Relaxed point defects in Ag2BeSnTe4 (I-42m)

Each is one defect in a periodic cell, named by the atoms that it adds and removes. Nearby atoms may have rearranged, and its site needn't be the most stable one. Unless it was free, the lattice is the bulk crystal's, which may come from another functional.

One interstitial H atom (Ag12Be6HSn6Te24, charge +1), loosely relaxed in r2SCAN+rVV10:
49
Lattice="9.0791 3.0264 6.5066 3.0264 9.0791 -6.5066 -3.0264 9.0791 6.5066" pbc="T T T"
Ag 2.947 6.117 -3.337
Ag 3.118 12.148 -3.099
Te 1.305 4.758 -1.587
Te 4.566 7.353 -1.465
Te 1.366 10.81 -1.499
Te 7.405 10.822 -1.49
Te 4.753 13.593 -1.499
Be 0.008 6.103 0.042
Sn 9.082 9.131 0.007
Sn 3.019 9.152 0.041
Sn 2.954 15.157 -0.021
Be 6.05 6.087 0.07
Be 6.028 12.179 0.081
Te 1.285 1.561 1.391
Te 7.426 7.492 1.549
Te 10.676 10.847 1.542
Te 4.631 16.841 1.481
Te 4.721 4.686 1.594
Te 1.4 7.456 1.567
Te 4.679 10.79 1.583
Te 1.35 13.514 1.563
Te 7.387 13.589 1.584
H 2.553 18.622 1.899
Ag -0.044 9.073 3.233
Ag 3.106 6.137 3.257
Ag 9.037 6.062 3.251
Ag 6.129 9.181 3.273
Ag 2.998 12.141 3.283
Ag 9.053 12.238 3.281
Ag 5.955 15.233 3.277
Ag 3.312 17.85 3.616
Te 7.643 4.425 4.935
Te -1.723 7.731 4.934
Te 1.622 10.448 4.937
Te 4.426 7.82 4.962
Te 7.756 10.526 5.001
Te 4.348 13.811 4.991
Te 7.685 16.518 4.981
Be 8.993 3.023 6.435
Sn 0.085 12.286 6.368
Sn 6.025 6.108 6.506
Be 3.036 9.155 6.504
Sn 6.038 12.154 6.5
Be 9.046 15.172 6.552
Te 4.457 10.425 8.043
Te 7.794 7.646 8.052
Te 7.682 13.786 8.06
Ag 6.09 8.98 9.734
Ag 3.051 12.022 9.734

One interstitial H atom (Ag12Be6HSn6Te24, charge -1), loosely relaxed in r2SCAN+rVV10:
49
Lattice="9.0791 3.0264 6.5066 3.0264 9.0791 -6.5066 -3.0264 9.0791 6.5066" pbc="T T T"
Ag 3.051 12.079 -3.285
Te 7.336 10.856 -1.657
Te 1.384 4.813 -1.568
Te 4.715 7.372 -1.633
Te 1.317 10.807 -1.578
Te 4.717 13.406 -1.559
Sn 3.034 9.084 -0.097
Sn 3.022 15.132 -0.082
Be 0.021 6.062 0.031
Be 0.034 12.115 0.011
Be 6.071 12.094 0.002
Te 7.242 7.514 1.381
Te 1.34 1.338 1.483
Te 4.676 4.735 1.494
Te 1.375 7.438 1.523
Te 4.804 10.64 1.509
Te 10.8 10.786 1.504
Te 1.427 13.416 1.512
Te 7.427 13.442 1.511
Te 4.681 16.788 1.504
Ag 0.04 15.113 3.129
Ag 2.987 6.031 3.241
Ag 0.017 9.109 3.233
Ag 3.121 12.024 3.181
Ag 9.121 12.117 3.212
Ag 6.057 15.125 3.19
Ag 3.025 18.167 3.206
Ag 6.089 9.049 3.408
Te 7.661 4.295 4.936
Te -1.693 7.759 4.912
Te 1.724 10.42 4.926
Te 4.345 13.812 4.899
Te 7.826 16.372 4.876
Te 4.331 7.697 4.966
Te 7.812 10.446 4.955
Sn 6.145 18.253 6.29
Sn 6.028 12.104 6.418
Be 2.942 15.076 6.418
Sn 6.062 6.056 6.486
Be 3.013 9.062 6.507
Sn 0.004 12.102 6.46
Te 7.759 7.713 8.018
Te 4.415 10.4 8.002
Te 7.718 13.769 7.998
H 5.496 15.49 8.331
Ag 3.019 12.096 9.606
Ag 6.081 9.06 9.734
Ag 6.332 14.908 10.034
Be 6.061 12.106 12.99
